Relaxed surfaces of NiInSb (F-43m)

Miller indices refer to the conventional cell with roughly a = 6.1 Å. A slab's termination, or an adsorbate's site, needn't be the most stable one. Unless it was free, the lattice is the bulk crystal's, which may come from another functional.

A (111) slab (4 In, 4 Ni and 4 Sb atoms), relaxed in LDA with the first 6 atoms held:
12
Lattice="4.3308 0 0 -2.1654 3.7506 0 0 0 26.7163" pbc="T T F"
In 0 0 10.706
Ni 0 2.5 11.59
Sb 2.165 1.25 12.474
In 0 2.5 14.242
Ni 2.165 1.25 15.126
Sb 0 0 16.01
In 2.165 1.25 7.07
Ni 0 0 8.152
Sb 0 2.5 8.902
In 2.165 1.25 17.873
Ni 0 0 18.575
Sb 0 2.5 19.532

A (110) slab (7 In, 7 Ni and 7 Sb atoms), relaxed in LDA:
21
Lattice="4.3308 0 0 0 6.1247 0 0 0 27.3324" pbc="T T F"
In 2.165 1.556 7.066
Sb 2.165 4.601 7.133
Ni 0 6.081 7.392
Sb 0 1.542 9.319
In 0 4.536 9.343
Ni 2.165 3.081 9.416
Ni 0 0.006 11.49
In 2.165 1.531 11.498
Sb 2.165 4.605 11.517
Sb 0 1.548 13.666
Ni 2.165 3.077 13.666
In 0 4.607 13.666
Ni 0 0.006 15.842
In 2.165 1.531 15.835
Sb 2.165 4.605 15.815
Ni 2.165 3.081 17.916
Sb 0 1.542 18.013
In 0 4.536 17.99
Ni 0 6.081 19.94
Sb 2.165 4.601 20.2
In 2.165 1.556 20.267

A (331) slab (10 In, 10 Ni and 10 Sb atoms), relaxed in LDA with the first 12 atoms held:
30
Lattice="4.3308 0 0 2.1654 9.4388 0 0 0 27.6885" pbc="T T F"
In 2.165 2.484 11.385
Ni 4.331 0.994 11.737
Sb 4.331 8.942 12.088
In 4.331 5.961 12.79
Ni 2.165 4.471 13.142
Sb 4.331 2.981 13.493
In 0 0 14.196
Ni 4.331 7.948 14.547
Sb 2.165 6.458 14.898
In 2.165 3.477 15.601
Ni 4.331 1.987 15.952
Sb 2.165 0.497 16.303
In 2.167 1.551 7.163
Ni 4.333 0.017 7.784
Sb 4.333 8.017 7.864
In 4.333 5.011 8.349
Ni 2.167 3.509 8.997
Sb 4.331 2.033 9.289
In 2.167 8.398 10.022
Ni 4.332 6.962 10.385
Sb 2.166 5.457 10.633
In 4.331 6.971 17.076
Ni 2.165 5.486 17.288
Sb 4.329 4.01 17.674
In 4.329 0.893 18.415
Ni 4.329 8.917 18.734
Sb 2.166 7.413 19.208
Ni 4.329 2.915 19.898
In 2.164 4.457 19.877
Sb 2.163 1.522 20.442

A (210) slab (20 In, 20 Ni and 20 Sb atoms), relaxed in LDA:
60
Lattice="6.1247 0 0 0 13.6952 0 0 0 28.0352" pbc="T T F"
In 4.569 1.708 7.186
Sb 1.617 1.731 7.257
Ni 0.055 13.591 8.14
In 1.349 4.41 8.34
In 4.563 11.518 8.426
Sb 4.561 4.489 8.466
Ni 2.956 6.272 8.476
Sb 1.572 11.543 8.569
Ni 3.063 2.533 9.419
Ni 0.063 9.636 9.451
In 4.637 7.577 9.691
Sb 1.48 7.54 9.868
Sb 4.598 0.54 10
In 1.569 0.562 10.013
Ni 0.006 5.384 10.577
Ni 3.072 12.275 10.753
Sb 1.533 3.379 11.305
In 4.595 3.397 11.275
Sb 4.591 10.232 11.278
In 1.591 10.254 11.334
Ni 6.121 1.344 11.991
Ni 3.066 8.187 11.981
In 1.522 6.139 12.594
Sb 4.596 6.15 12.578
Sb 1.524 12.997 12.714
In 4.608 13 12.697
Ni 6.113 10.908 13.32
Ni 3.067 4.146 13.367
In 1.532 2.095 14.022
Sb 4.597 2.086 14.012
Sb 1.534 8.871 14.023
In 4.595 8.861 14.013
Ni 3.051 0.048 14.715
Ni 0.004 6.81 14.668
In 1.546 11.652 15.339
Sb 4.586 11.655 15.321
In 4.585 4.817 15.441
Sb 1.534 4.806 15.457
Ni 3.058 9.612 16.044
Ni 0.003 2.769 16.054
In 4.654 0.702 16.701
Sb 4.596 7.577 16.73
Sb 1.529 0.724 16.757
In 1.533 7.56 16.76
Ni 0.01 12.377 17.282
Ni 3.069 5.573 17.458
Sb 1.536 10.416 18.035
In 4.631 10.394 18.022
Sb 4.542 3.416 18.167
In 1.574 3.379 18.344
Ni 3.125 1.32 18.584
Ni 0 8.424 18.616
Sb 4.634 13.109 19.467
Ni 6.019 4.684 19.559
Sb 1.498 6.468 19.569
In 1.5 13.133 19.609
In 4.411 6.546 19.695
Ni 3.117 11.061 19.895
In 1.507 9.249 20.849
Sb 4.679 9.226 20.778
